Relaxed point defects in CuTi3Au2 (P4/nmm)

Each is one defect in a periodic cell, named by the atoms that it adds and removes. Nearby atoms may have rearranged, and its site needn't be the most stable one. Unless it was free, the lattice is the bulk crystal's, which may come from another functional.

One Cu vacancy (Au36Cu17Ti54), relaxed in r2SCAN:
107
Lattice="9.7415 0 0 9.7415 9.7415 0 19.483 0 18.1927" pbc="T T T"
Cu 4.064 0.812 0.633
Cu 7.301 0.812 0.633
Cu 10.553 4.064 0.633
Cu 10.553 7.301 0.633
Cu 7.304 4.061 0.653
Cu 13.802 4.061 0.653
Cu 13.802 7.304 0.653
Cu 17.046 7.304 0.653
Ti 8.968 2.397 1.949
Ti 12.138 2.397 1.949
Ti 12.138 8.968 1.949
Ti 18.71 8.968 1.949
Ti 5.683 2.429 1.973
Ti 8.936 5.683 1.973
Ti 12.171 5.683 1.973
Ti 15.424 5.683 1.979
Ti 15.424 8.936 1.973
Ti 7.323 0.812 3.628
Ti 13.783 0.812 3.628
Ti 10.553 4.042 3.628
Ti 13.791 4.049 3.621
Ti 17.057 4.049 3.621
Ti 13.791 7.316 3.621
Ti 17.057 7.316 3.621
Ti 20.295 7.323 3.628
Ti 10.553 0.812 3.713
Au 15.424 2.433 5.047
Au 12.175 5.683 5.047
Au 15.424 5.683 5.036
Au 18.673 5.683 5.047
Au 15.424 8.932 5.047
Au 8.917 2.448 5.078
Au 12.189 2.448 5.078
Au 18.659 8.917 5.078
Au 21.931 8.917 5.078
Au 10.553 0.812 6.835
Au 13.81 0.812 6.838
Au 17.038 0.812 6.838
Au 13.809 4.068 6.836
Au 17.039 4.068 6.836
Au 20.295 4.069 6.838
Au 17.039 7.297 6.836
Au 20.295 7.296 6.838
Au 23.551 7.297 6.836
Ti 12.18 2.439 8.254
Ti 15.424 2.439 8.262
Ti 18.668 2.439 8.254
Ti 15.424 5.683 8.269
Ti 18.667 5.683 8.262
Ti 21.922 5.683 8.262
Ti 18.668 8.926 8.254
Ti 21.922 8.926 8.254
Ti 25.166 8.926 8.262
Ti 13.8 0.812 9.931
Ti 17.048 0.812 9.931
Ti 20.295 0.812 9.924
Ti 17.048 4.059 9.941
Ti 20.295 4.059 9.931
Ti 23.542 4.059 9.941
Ti 20.295 7.306 9.931
Ti 23.542 7.306 9.941
Ti 26.789 7.306 9.941
Au 15.424 2.43 11.359
Au 18.675 2.432 11.351
Au 21.915 2.432 11.351
Au 18.677 5.683 11.359
Au 21.913 5.683 11.359
Au 25.166 5.683 11.367
Au 21.915 8.933 11.351
Au 25.166 8.935 11.359
Au 28.416 8.933 11.351
Au 17.055 0.812 13.137
Au 20.295 0.812 13.139
Au 23.534 0.812 13.137
Au 23.531 4.048 13.129
Au 26.8 4.048 13.129
Au 20.295 4.051 13.137
Au 23.531 7.317 13.129
Au 26.8 7.317 13.129
Au 30.036 7.314 13.137
Ti 25.166 5.683 14.527
Ti 18.683 2.424 14.575
Ti 21.907 2.424 14.575
Ti 25.166 2.435 14.551
Ti 21.918 5.683 14.551
Ti 28.413 5.683 14.551
Ti 25.166 8.93 14.551
Ti 28.424 8.941 14.575
Ti 31.648 8.941 14.575
Ti 23.544 0.812 16.227
Ti 26.787 0.812 16.227
Ti 23.553 4.07 16.205
Ti 26.778 4.07 16.205
Ti 30.036 4.061 16.227
Ti 26.778 7.295 16.205
Ti 30.036 7.304 16.227
Ti 33.294 7.295 16.205
Ti 20.295 0.812 16.322
Cu 25.166 2.447 17.543
Cu 21.962 2.479 17.542
Cu 28.369 2.479 17.542
Cu 28.401 5.683 17.543
Cu 31.672 5.683 17.543
Cu 28.369 8.886 17.542
Cu 31.703 8.886 17.542
Cu 34.907 8.918 17.543
Cu 25.166 5.683 17.553
